Relaxed structures: Pm-3m YZn(110) on Fm-3m Co2FeGa(110)

4 cells of YZn(110) on 3 of Co2FeGa(110), with [001] along [1-1-2]; the film is strained by −2.6% and −2.6% in the plane and +1.9% along its normal. The learned potential PET-MAD placed the film on the substrate, for up to three pairs of terminations. DFT then relaxed up to 6 Å on each side of the interface, with the rest of the substrate held and the rest of the film rigid, and the same atoms of each slab alone.

The interface (36 Co, 18 Fe, 18 Ga, 20 Y and 20 Zn atoms), relaxed in r2SCAN+rVV10:
112
Lattice="3.9973 5.653 0 -7.9945 5.653 0 0 0 35.84" pbc="T T F"
Co 0 1.413 6.579
Fe -1.999 2.826 6.579
Fe 1.999 2.827 6.579
Co -3.997 4.24 6.579
Co 0 4.24 6.579
Ga -5.996 5.653 6.579
Ga -1.999 5.653 6.579
Ga 1.999 5.653 6.579
Co -3.997 7.066 6.579
Co 0 7.066 6.579
Fe -1.999 8.479 6.579
Co -3.997 9.893 6.579
Fe 0 0 8.577
Co -1.999 1.413 8.577
Ga -3.997 2.827 8.577
Ga 0 2.826 8.577
Co -5.996 4.24 8.577
Co -1.999 4.24 8.577
Co 1.999 4.24 8.577
Fe -3.997 5.653 8.577
Fe 0 5.653 8.577
Co -5.996 7.066 8.577
Co -1.999 7.066 8.577
Ga -3.997 8.479 8.577
Co 0 1.413 10.576
Fe -1.999 2.826 10.576
Fe 1.999 2.827 10.576
Co -3.997 4.24 10.576
Co 0 4.24 10.576
Ga -5.996 5.653 10.576
Ga -1.999 5.653 10.576
Ga 1.999 5.653 10.576
Co -3.997 7.066 10.576
Co 0 7.066 10.576
Fe -1.999 8.479 10.576
Co -3.997 9.893 10.576
Fe 0.003 0.009 12.581
Ga -3.991 2.822 12.586
Ga 0.004 2.825 12.57
Co -1.996 4.238 12.578
Co 2.001 4.259 12.585
Fe -3.999 5.64 12.558
Fe 0.006 5.66 12.581
Co -5.991 7.066 12.583
Co -1.999 7.079 12.57
Co 2.001 7.061 12.595
Ga -4 8.487 12.569
Co -1.996 9.882 12.586
Ga -1.989 5.687 14.515
Co -4 7.028 14.539
Co 0.009 1.446 14.607
Fe -1.993 2.836 14.582
Fe 2.002 2.862 14.556
Co -3.996 4.24 14.607
Co 0.014 4.23 14.602
Ga -6.005 5.628 14.56
Ga 2.013 5.664 14.622
Co 0.004 7.079 14.632
Fe -1.993 8.473 14.608
Co -3.997 9.9 14.586
Co -5.986 7.096 16.448
Co -1.97 4.351 16.479
Fe 0.093 5.614 16.546
Ga -3.953 8.368 16.465
Fe -0.019 0.026 16.562
Co -2.013 1.502 16.622
Fe -4.056 5.617 16.6
Ga 0.022 2.843 16.69
Ga -4.032 2.875 16.652
Co 2.082 4.221 16.7
Co -1.976 6.914 16.685
Co -2.101 9.945 16.654
Zn 2.487 6.096 18.72
Zn -4.915 4.155 18.844
Zn -3.315 6.366 18.916
Y -6.428 6.731 18.944
Y -1.98 3.521 18.963
Zn 0.952 4.027 18.986
Y -0.433 6.798 19.109
Y -3.906 9.299 19.106
Y -4.184 5.229 21.476
Y 1.814 5.218 21.532
Y -0.176 2.369 21.584
Zn -1.208 5.17 21.604
Zn -5.193 8.035 21.603
Zn -3.16 2.415 21.667
Zn -7.163 5.218 21.653
Y -2.169 8.045 21.672
Zn -1.182 0.971 24.141
Zn -5.179 3.797 24.141
Y -2.181 3.797 24.141
Zn 0.817 3.797 24.141
Y -6.179 6.623 24.141
Zn -3.181 6.623 24.141
Y -0.183 6.623 24.141
Y -4.18 9.45 24.141
Y -0.181 2.38 26.657
Y -4.178 5.207 26.657
Y 1.818 5.207 26.657
Y -2.18 8.033 26.657
Zn -3.175 2.382 26.778
Zn -7.172 5.209 26.778
Zn -1.177 5.209 26.778
Zn -5.174 8.035 26.778
Zn -1.173 0.962 29.12
Zn -5.171 3.788 29.12
Zn 0.825 3.788 29.12
Zn -3.172 6.615 29.12
Y -2.174 3.791 29.276
Y -6.172 6.618 29.276
Y -0.176 6.618 29.276
Y -4.173 9.444 29.276

The strained slab of Pm-3m YZn(110) alone (20 Y and 20 Zn atoms), relaxed in r2SCAN+rVV10:
40
Lattice="3.9973 5.653 0 -7.9945 5.653 0 0 0 24" pbc="T T F"
Y -2.141 4.281 6.87
Y -5.878 6.923 6.864
Y 0.118 6.924 6.866
Y -4.138 9.934 6.87
Zn -0.857 1.579 6.977
Zn -5.161 3.971 6.978
Zn 0.835 3.972 6.979
Zn -2.856 7.232 6.977
Zn -3.019 2.772 9.367
Zn -7.008 5.61 9.366
Y -4.01 5.601 9.44
Zn -1.012 5.609 9.368
Y 1.986 5.601 9.44
Zn -5.018 8.425 9.366
Y -0.022 2.78 9.494
Y -2.02 8.433 9.494
Zn -1.018 1.365 11.998
Zn -5.015 4.192 11.998
Y -2.017 4.192 11.998
Zn 0.981 4.192 11.998
Y -6.014 7.019 11.998
Zn -3.016 7.019 11.998
Y -0.018 7.019 11.998
Y -4.016 9.845 11.998
Y -0.017 2.775 14.514
Y -4.014 5.602 14.514
Y 1.982 5.602 14.514
Y -2.015 8.428 14.514
Zn -3.011 2.777 14.635
Zn -7.008 5.604 14.635
Zn -1.012 5.604 14.635
Zn -5.01 8.43 14.635
Zn -1.009 1.357 16.977
Zn -5.006 4.183 16.977
Zn 0.989 4.183 16.977
Zn -3.008 7.01 16.977
Y -2.01 4.186 17.133
Y -6.008 7.013 17.133
Y -0.012 7.013 17.133
Y -4.009 9.839 17.133
